Relaxed surfaces of SbIn2Te2Cs (P-4m2)

Miller indices refer to the conventional cell with roughly a = 4.5 Å, c = 11.2 Å. A slab's termination, or an adsorbate's site, needn't be the most stable one. Unless it was free, the lattice is the bulk crystal's, which may come from another functional.

A (314) slab (9 Cs, 18 In, 9 Sb and 18 Te atoms), relaxed in r2SCAN+rVV10 with the first 18 atoms held:
54
Lattice="12.8702 0 0 3.1871 13.962 0 0 0 27.0832" pbc="T T F"
Te 6.778 13.142 12.012
In 5.862 0.865 12.151
Cs 1.654 2.56 12.267
Sb 9.683 9.541 12.267
In 11.911 11.236 12.384
Te 12.588 5.94 12.522
Te 5.184 9.099 13.287
In 7.455 10.784 13.425
Sb 8.089 5.498 13.542
Cs 3.248 12.479 13.542
In 10.317 7.193 13.658
Te 10.995 1.897 13.797
Te 3.591 5.056 14.561
In 5.862 6.741 14.7
Sb 6.496 1.455 14.816
Cs 14.525 8.436 14.816
In 8.724 3.15 14.932
Te 12.588 11.816 15.071
Cs 2.613 1.707 8.045
Te 7.985 10.883 7.966
Sb 11.159 7.765 8.145
Te 1.223 5.111 8.925
In 11.292 5.105 9.051
Sb 9.319 3.178 9.205
Te 6.74 6.945 9.325
In 8.937 8.605 9.565
Cs 4.608 10.513 9.568
Te 12.729 0.053 10.081
In 8.995 12.103 10.121
In 12.946 7.6 10.259
Te 5.189 3.049 10.594
In 7.58 4.701 10.824
Sb 11.251 13.542 10.872
In 10.672 1.561 11.005
Cs 3.671 6.439 11.217
Te 14.168 9.951 11.229
Te 2.066 1.125 16.1
In 10.338 13.081 16.143
In 4.418 2.877 16.17
Sb 8.255 11.208 16.171
Te 10.951 7.707 16.32
Cs 13.095 4.583 16.411
In 8.159 8.261 16.416
In 5.903 12.483 16.75
Cs 11.251 0.319 17.389
Te 3.753 10.91 17.457
Te 9.482 3.744 17.572
Sb 6.325 6.283 17.586
In 4.22 8.09 17.962
In 7.172 2.457 18.418
Te 1.775 7.294 18.626
Cs 12.375 10.217 18.665
Sb 4.846 3.937 18.766
Te 10.808 13.702 18.858

A (114) slab (5 Cs, 10 In, 5 Sb and 10 Te atoms), relaxed in r2SCAN+rVV10:
30
Lattice="6.4046 0 0 0 16.9911 0 0 0 25.638" pbc="T T F"
Te 0.213 2.781 8.117
Sb 0.171 7.398 8.151
Cs 6.395 15.903 8.669
In 5.289 5.069 8.924
Te 6.007 12.034 8.995
In 5.095 9.519 9.217
Te 3.254 0.235 10.261
In 1.653 2.531 10.501
Sb 3.162 4.887 10.714
In 1.441 7.147 10.704
Cs 2.936 13.3 10.766
Te 2.992 9.47 11.053
Te 6.336 14.878 12.527
In 4.777 0.211 12.634
Sb 0.022 2.506 12.819
Cs 6.214 11.002 12.819
In 4.777 4.802 13.004
Te 6.336 7.126 13.111
Te 2.992 12.533 14.585
Sb 3.162 0.126 14.924
Cs 2.936 8.704 14.872
In 1.441 14.857 14.934
In 1.653 2.482 15.137
Te 3.254 4.778 15.378
In 5.095 12.484 16.421
Te 6.007 9.97 16.643
In 5.289 16.935 16.714
Cs 6.395 6.101 16.969
Te 0.213 2.232 17.521
Sb 0.171 14.605 17.487

A (001) slab (2 Cs, 4 In, 2 Sb and 4 Te atoms), relaxed in r2SCAN+rVV10:
12
Lattice="6.4046 0 0 0 6.4046 0 0 0 27.5434" pbc="T T F"
Cs 0 0 8.651
Te 3.202 0 10.436
Te 0 3.202 10.436
In 4.726 1.679 12.126
In 1.679 4.726 12.126
Sb 0 0 13.652
Sb 3.202 3.202 13.892
In 1.524 1.524 15.418
In 4.881 4.881 15.418
Te 3.202 0 17.107
Te 0 3.202 17.107
Cs 3.202 3.202 18.892

A (321) slab (9 Cs, 18 In, 9 Sb and 18 Te atoms), relaxed in r2SCAN+rVV10 with the first 20 atoms held:
54
Lattice="12.8702 0 0 4.9023 14.2526 0 0 0 27.364" pbc="T T F"
Te 14.867 13.348 11.685
Sb 6.496 12.265 11.935
In 9.049 4.339 12.119
Te 10.995 11.183 12.184
In 13.504 3.233 12.374
Cs 14.525 9.559 12.559
Te 5.184 7.935 12.933
Sb 9.683 6.852 13.183
Te 14.182 5.77 13.432
In 17.138 13.179 13.367
In 8.724 12.072 13.622
Cs 4.842 4.146 13.807
Te 8.371 2.521 14.181
Sb 12.87 1.439 14.431
In 7.455 7.765 14.615
Te 4.499 0.357 14.68
In 11.911 6.659 14.87
Cs 12.931 12.985 15.055
Te 16.461 11.361 15.429
Sb 8.089 10.278 15.679
Sb 4.623 13.16 8.077
Te 9.068 12.522 8.485
Cs 12.87 11.52 8.688
Sb 8.221 9.59 9.022
Te 3.897 10.599 9.045
In 10.587 5.876 9.088
In 7.717 6.73 9.492
Te 12.507 7.894 9.651
In 6.951 13.858 9.695
In 11.379 0.672 9.91
Cs 3.137 6.085 9.942
Te 6.75 4.245 10.465
Te 2.635 2.283 10.551
Sb 11.319 3.425 10.573
In 6.022 9.759 10.85
In 10.129 8.778 11.042
Cs 6.072 0.578 11.114
In 10.749 2.884 15.524
In 2.236 0.996 16.165
Te 12.622 9.034 16.158
Cs 3.411 7.483 16.519
Te 7.049 6.033 16.766
Sb 10.913 5.137 17.147
In 5.886 11.397 17.104
Te 2.945 3.577 17.296
In 10.306 10 17.506
In 13.129 3.578 17.764
Cs 6.257 1.793 17.862
In 8.006 8.299 18.356
Te 12.03 1.055 18.506
Sb 6.467 13.827 18.479
Te 11.267 12.281 18.614
Te 5.487 9.465 19.128
Cs 15.024 11.557 19.05

A (101) slab (4 Cs, 8 In, 4 Sb and 8 Te atoms), relaxed in r2SCAN+rVV10 with the first 12 atoms held:
24
Lattice="4.5287 0 0 0 12.0471 0 0 0 32.9473" pbc="T T F"
Te 2.264 4.687 12.387
In 0 6.262 13.025
Cs 0 1.767 13.646
Te 2.264 10.895 14.905
Sb 0 6.94 15.744
In 2.264 8.469 16.364
Te 2.264 2.985 16.583
In 0 4.56 17.222
Cs 0 0.065 17.842
Te 2.264 9.192 19.101
Sb 0 5.237 19.941
In 2.264 6.766 20.561
Te 2.264 6.58 7.883
In 0 7.554 9.205
Cs 0 3.238 9.47
Te 2.264 0.628 10.723
Sb 0 8.743 11.673
In 2.264 10.39 12.121
Te 2.264 1.3 20.906
In 0 2.912 21.576
Cs 0 10.412 22.072
Te 2.264 7.599 23.234
In 2.264 4.943 23.978
Sb 0 3.359 24.38

A (211) slab (6 Cs, 12 In, 6 Sb and 12 Te atoms), relaxed in r2SCAN+rVV10 with the first 14 atoms held:
36
Lattice="10.1266 0 0 -4.0506 11.3457 0 0 0 28.2327" pbc="T T F"
Te -3.038 9.315 12.072
In -1.013 3.07 12.176
Sb 4.051 1.446 12.47
Te 7.089 4.923 12.869
Cs 0 7.3 13.466
In 2.025 0.004 13.761
Te 3.038 9.677 14.064
In 5.063 3.431 14.168
Sb 0 1.808 14.463
Te 3.038 5.284 14.861
Cs 6.076 7.661 15.459
In 8.101 0.365 15.754
Te -1.013 10.039 16.057
In 1.013 3.793 16.161
In 5.84 1.523 7.784
Sb 2.87 0.097 8.615
Te 4.935 4.216 8.753
Cs -1.987 6.409 9.35
Te 0.603 9.631 9.869
In 3.117 2.642 10.108
Sb 8.123 1.265 10.184
In -3.559 11.296 10.191
Te 0.971 4.43 10.685
Cs 3.913 6.896 11.345
In 2.206 11.168 11.773
Sb 6.137 2.173 16.467
Te -0.934 5.714 16.978
Cs 2.046 7.864 17.714
In 4.025 1.027 17.838
In 6.857 4.468 17.797
Te 4.752 10.264 18.06
In -2.788 11.167 18.23
Sb 1.826 2.583 18.573
Te 5.266 6.013 19.212
Te -0.475 10.425 19.861
Cs -1.622 7.013 20.653

A (112) slab (5 Cs, 10 In, 5 Sb and 10 Te atoms), relaxed in r2SCAN+rVV10:
30
Lattice="6.4046 0 0 0 12.8702 0 0 0 29.7123" pbc="T T F"
Te 6.094 1.318 8.209
Cs 2.953 3.118 8.91
Sb 0.202 9.614 8.871
In 5.131 11.945 9.242
Te 0.076 5.249 10.381
In 5.28 7.747 10.391
Te 3.042 12.555 10.98
In 1.458 10.271 11.353
Cs 6.354 1.745 12.089
Sb 3.141 8.122 12.125
In 1.623 5.82 12.671
Te 3.215 3.566 13.119
Te 6.379 10.968 13.681
In 4.767 8.753 14.333
Cs 3.161 0.061 14.856
Sb 6.384 6.496 14.856
In 4.767 4.239 15.379
Te 6.379 2.024 16.031
Te 3.215 9.425 16.593
In 1.623 7.172 17.042
Sb 3.141 4.87 17.587
Cs 6.354 11.247 17.623
In 1.458 2.721 18.359
Te 3.042 0.437 18.732
In 5.28 5.244 19.321
Te 0.076 7.743 19.331
In 5.131 1.046 20.47
Sb 0.202 3.378 20.841
Cs 2.953 9.874 20.802
Te 6.094 11.674 21.504

A (214) slab (14 Cs, 28 In, 14 Sb and 28 Te atoms), relaxed in r2SCAN+rVV10 with the first 30 atoms held:
84
Lattice="14.3757 0 0 -5.7067 19.4325 0 0 0 27.8542" pbc="T T F"
Te 6.881 0.965 11.96
Te 4.028 10.682 11.96
In 2.708 8.183 12.139
In -0.145 17.899 12.139
Te 13.201 0.711 12.616
Te 10.348 10.427 12.616
Sb 2.853 2.949 13.108
Cs 10.041 2.949 13.108
Sb 0 12.665 13.108
Cs 7.188 12.665 13.108
In 1.572 0.462 13.257
In -1.281 10.178 13.257
Te 6.881 5.187 13.599
Te 4.028 14.903 13.599
In 5.561 2.689 13.778
In 2.708 12.405 13.778
Te -1.174 4.932 14.255
Te -4.028 14.649 14.255
Sb 2.853 7.17 14.747
Cs 10.041 7.17 14.747
Sb 0 16.887 14.747
Cs 7.188 16.887 14.747
In 1.572 4.683 14.896
In -1.281 14.4 14.896
Te 6.881 9.409 15.238
Te 4.028 19.125 15.238
In 5.561 6.91 15.417
In 2.708 16.627 15.417
Te -1.174 9.154 15.894
Te -4.028 18.87 15.894
Sb 14.117 0.012 8.069
Cs 6.943 0.131 8.217
Te 0.471 12.012 8.494
Te 3.897 2.529 8.55
Te 8.498 10.331 8.825
In 2.225 0.485 9.181
Sb -0.085 4.569 9.386
Sb -2.997 14.34 9.388
Te 10.203 1.761 9.493
In -1.045 9.979 9.507
In 12.9 2.176 9.573
Cs 3.746 13.646 9.743
Cs 7.11 4.306 9.832
In 10.698 8.921 9.993
Te 3.842 6.56 10.126
Te 0.926 16.253 10.107
In 10.217 12.002 10.187
In 2.459 4.138 10.517
In -0.486 13.764 10.545
In 8.113 18.271 10.547
Te 10.397 6.293 10.759
Te 7.378 15.677 11.028
Sb -2.934 18.182 11.37
Sb 0.003 8.384 11.509
In -1.226 5.836 11.579
Cs 6.893 8.329 11.575
In -4.137 15.542 11.632
Cs 4.141 18.055 11.59
Sb 5.754 1.797 16.421
In -1.275 18.78 16.398
Cs 12.839 1.547 16.474
In 5.214 11.26 16.52
Sb 2.5 11.681 16.487
In 1.602 8.984 16.583
Cs 10.066 10.956 17.161
Te 6.866 13.456 17.152
In 8.279 0.826 17.378
Te -1.293 13.363 17.444
Te 1.571 3.625 17.521
In 4.343 3.975 17.537
Te 9.761 3.116 17.971
Cs -4.142 15.615 18.014
In 8.148 5.417 18.11
Sb 2.595 15.693 18.082
Sb 5.473 6.375 18.25
In 5.395 15.685 18.176
Cs -0.995 6.333 18.519
Te 9.842 7.47 18.49
Te 7.1 17.684 18.697
Te 2.328 8.05 18.996
Te -0.829 17.887 19.047
In 1.177 12.921 19.05
Sb 1.95 18.193 19.344
Cs 1.601 0.436 19.582

A (210) slab (6 Cs, 12 In, 6 Sb and 12 Te atoms), relaxed in r2SCAN+rVV10 with the first 12 atoms held:
36
Lattice="10.1266 0 0 0 11.1634 0 0 0 27.5192" pbc="T T F"
Sb 2.025 0 12.241
In 7.089 1.65 12.241
Cs 2.025 5.582 12.241
Te 5.063 3.349 13.253
Te 5.063 7.814 13.253
In 0 9.514 13.253
Sb 8.101 0 14.266
In 3.038 1.65 14.266
Cs 8.101 5.582 14.266
Te 1.013 3.349 15.279
Te 1.013 7.814 15.279
In 6.076 9.514 15.279
In 3.884 0.729 7.629
Cs 0.292 5.826 8.184
Sb 0.728 10.49 8.216
Te 2.923 3.29 9.001
Te 2.697 8.624 9.052
In 8.551 9.965 9.802
Sb 6.119 0.194 9.969
In 1.052 1.553 10.122
Cs 5.859 5.485 10.227
Te 9.055 3.267 10.909
Te 9.042 7.679 11.274
In 4.249 9.71 11.323
In 9.288 1.487 16.339
Sb 4.161 0.04 16.355
Cs 3.864 5.431 16.783
Te 6.791 7.647 17.239
Te 7.383 3.347 17.279
In 2.103 9.696 17.51
In 9.384 8.454 17.641
In 5.198 1.929 18.173
Sb 10.012 11.072 18.506
Te 1.492 7.388 19.085
Cs 0.2 3.757 19.705
Te 3.846 3.13 20.046

A (111) slab (10 Cs, 20 In, 10 Sb and 20 Te atoms), relaxed in r2SCAN+rVV10 with the first 26 atoms held:
60
Lattice="6.4046 0 0 0 23.2273 0 0 0 31.7708" pbc="T T F"
Cs 3.202 4.482 12.807
Cs 0 16.096 12.807
In 4.803 0.261 13.262
In 1.601 11.875 13.262
Te 0 6.628 13.423
Te 3.202 18.242 13.423
Sb 3.202 9.848 14.346
Sb 0 21.461 14.346
Te 3.202 1.454 15.27
Te 0 13.067 15.27
In 1.601 7.82 15.43
In 4.803 19.434 15.43
Cs 0 3.599 15.885
Cs 3.202 15.213 15.885
In 4.803 10.992 16.34
In 1.601 22.606 16.34
Te 3.202 5.745 16.501
Te 0 17.359 16.501
Sb 0 8.965 17.424
Sb 3.202 20.578 17.424
Te 0 0.571 18.348
Te 3.202 12.184 18.348
In 4.803 6.937 18.509
In 1.601 18.551 18.509
Cs 3.202 2.716 18.964
Cs 0 14.33 18.964
Sb 5.693 0.881 8.156
Te 3.636 2.617 9.024
Te 5.984 14.757 8.977
Cs 2.859 16.681 9.437
Cs 0.169 5.555 9.642
In 5.218 21.837 9.733
In 2.87 10.553 9.846
Te 0.088 19.422 10.12
In 1.399 1.158 10.166
Te 3.441 7.724 10.225
In 4.843 12.768 10.35
Sb 0.199 10.695 11.125
Sb 3.032 22.39 11.34
Te 0.034 2.406 12.314
Te 3.162 13.976 12.289
In 4.96 8.783 12.377
In 1.589 20.249 12.393
In 1.589 10.177 19.378
In 4.96 21.643 19.394
Te 0.034 4.793 19.457
Te 3.162 16.45 19.481
Sb 3.032 8.036 20.431
Sb 0.199 19.731 20.646
In 4.843 17.658 21.42
Te 3.441 22.702 21.546
In 1.399 6.041 21.605
Te 0.088 11.004 21.651
In 2.87 19.873 21.925
In 5.218 8.589 22.038
Cs 0.169 1.644 22.129
Cs 2.859 13.746 22.334
Te 3.636 4.581 22.747
Te 5.984 15.669 22.794
Sb 5.693 6.317 23.615

A (320) slab (18 Cs, 36 In, 18 Sb and 36 Te atoms), relaxed in r2SCAN+rVV10 with the first 42 atoms held:
108
Lattice="16.3286 0 0 0 22.3269 0 0 0 27.6844" pbc="T T F"
Sb 2.512 0 11.958
Cs 2.512 5.582 11.958
In 10.676 9.514 11.958
Sb 2.512 11.163 11.958
Cs 2.512 16.745 11.958
In 10.676 20.677 11.958
In 13.817 1.65 12.586
Te 5.652 3.349 12.586
Te 5.652 7.814 12.586
In 13.817 12.813 12.586
Te 5.652 14.513 12.586
Te 5.652 18.977 12.586
Sb 8.792 0 13.214
Cs 8.792 5.582 13.214
In 0.628 9.514 13.214
Sb 8.792 11.163 13.214
Cs 8.792 16.745 13.214
In 0.628 20.677 13.214
In 3.768 1.65 13.842
Te 11.932 3.349 13.842
Te 11.932 7.814 13.842
In 3.768 12.813 13.842
Te 11.932 14.513 13.842
Te 11.932 18.977 13.842
Sb 15.073 0 14.47
Cs 15.073 5.582 14.47
In 6.908 9.514 14.47
Sb 15.073 11.163 14.47
Cs 15.073 16.745 14.47
In 6.908 20.677 14.47
In 10.048 1.65 15.098
Te 1.884 3.349 15.098
Te 1.884 7.814 15.098
In 10.048 12.813 15.098
Te 1.884 14.513 15.098
Te 1.884 18.977 15.098
Sb 5.024 0 15.726
Cs 5.024 5.582 15.726
In 13.189 9.514 15.726
Sb 5.024 11.163 15.726
Cs 5.024 16.745 15.726
In 13.189 20.677 15.726
Cs 0.235 16.86 8.112
Sb 0.721 21.507 8.107
Te 2.866 14.304 8.612
Te 3.519 2.655 8.773
Te 2.715 19.614 8.799
Te 3.046 8.041 8.865
Sb 5.662 0.563 9.077
In 10.059 0.815 9.131
Cs 6.001 5.525 9.22
Sb 6.492 10.993 9.197
Cs 5.945 16.505 9.253
Te 8.973 9.609 9.374
In 0.824 9.732 9.428
In 7.911 20.974 9.377
In 10.571 12.054 9.831
In 1.302 1.417 9.904
In 1.187 12.604 9.874
Te 9.174 14.39 9.907
In 14.977 21.034 9.947
Te 9.227 3.401 10.022
Te 9.628 18.813 10.103
Cs 12.657 5.48 10.545
Sb 12.573 0.047 10.591
Sb 12.889 10.83 10.641
In 4.528 9.583 10.696
Cs 12.473 16.531 10.684
In 4.503 20.856 10.728
Te 15.67 3.168 11.018
Te 15.58 14.357 11.057
In 7.331 1.571 11.229
Te 15.668 8.022 11.242
In 7.282 12.658 11.308
Te 15.63 18.811 11.482
Te 8.235 7.647 16.203
In 0.254 1.495 16.376
Te 8.196 19.186 16.442
In 0.206 12.734 16.455
Te 8.285 3.193 16.627
Te 8.195 14.332 16.666
Cs 11.392 5.368 17
In 3.033 9.692 16.956
In 3.009 20.746 16.988
Sb 10.976 21.994 17.043
Sb 11.292 11.211 17.093
Cs 11.208 16.644 17.139
Te 14.237 7.65 17.582
In 8.888 9.871 17.737
Te 14.638 14.564 17.663
In 6.35 1.44 17.81
Te 14.691 3.226 17.778
In 6.235 12.58 17.78
In 13.294 0.891 17.853
In 15.954 9.811 18.308
Te 14.892 20.772 18.31
In 6.712 20.896 18.257
Cs 1.591 5.342 18.431
Cs 1.536 16.688 18.465
Sb 1.044 22.157 18.487
Sb 1.874 11.726 18.608
In 13.806 11.979 18.554
Te 4.49 19.204 18.82
Te 4.821 8.45 18.885
Te 4.017 13.819 18.912
Te 4.67 3.141 19.072
Cs 7.301 5.697 19.572
Sb 6.816 10.343 19.578

A (210) slab (12 Cs, 24 In, 12 Sb and 24 Te atoms), relaxed in r2SCAN+rVV10 with the first 30 atoms held:
72
Lattice="10.1266 0 0 0 22.3269 0 0 0 28.5319" pbc="T T F"
Sb 2.025 0 12.241
In 7.089 1.65 12.241
Cs 2.025 5.582 12.241
Sb 2.025 11.163 12.241
In 7.089 12.813 12.241
Cs 2.025 16.745 12.241
Te 5.063 3.349 13.253
Te 5.063 7.814 13.253
In 0 9.514 13.253
Te 5.063 14.513 13.253
Te 5.063 18.977 13.253
In 0 20.677 13.253
Sb 8.101 0 14.266
In 3.038 1.65 14.266
Cs 8.101 5.582 14.266
Sb 8.101 11.163 14.266
In 3.038 12.813 14.266
Cs 8.101 16.745 14.266
Te 1.013 3.349 15.279
Te 1.013 7.814 15.279
In 6.076 9.514 15.279
Te 1.013 14.513 15.279
Te 1.013 18.977 15.279
In 6.076 20.677 15.279
Sb 4.051 0 16.291
In 9.114 1.65 16.291
Cs 4.051 5.582 16.291
Sb 4.051 11.163 16.291
In 9.114 12.813 16.291
Cs 4.051 16.745 16.291
In 3.604 0.758 7.574
Cs 0.115 17.032 8.142
Sb 0.768 21.483 8.245
Te 2.62 3.265 8.833
Te 2.759 14.542 8.949
Te 2.636 19.59 9.229
Cs 6.124 4.347 9.255
Te 4.446 7.618 9.426
In 8.52 21.156 9.801
Sb 6.08 0.227 9.943
Sb 6.441 11.248 10.007
In 0.991 1.47 10.098
Cs 5.693 16.675 10.142
In 1.134 13.237 10.589
In 4.045 10.065 10.689
In 6.725 8.591 11.008
Te 9.136 3.196 11.11
Te 8.944 14.662 11.101
Te 9.342 7.717 11.222
Te 8.952 18.887 11.329
In 4.242 20.872 11.304
Te 7.25 7.724 17.203
In 1.834 9.708 17.228
Te 6.861 18.88 17.31
Te 7.259 3.498 17.431
Te 7.066 14.36 17.422
In 9.478 19.755 17.524
In 2.031 21.228 17.843
In 4.942 2.074 17.943
Cs 0.383 5.512 18.39
In 5.085 12.633 18.433
Sb 9.762 0.085 18.525
Sb 10.122 11.39 18.589
In 7.683 9.993 18.73
Te 1.63 18.781 19.106
Te 3.44 8.426 19.303
Cs 10.079 15.51 19.277
Te 3.317 3.379 19.582
Te 3.456 14.429 19.698
Sb 5.308 10.32 20.286
Cs 5.961 5.869 20.39
In 2.472 11.922 20.957
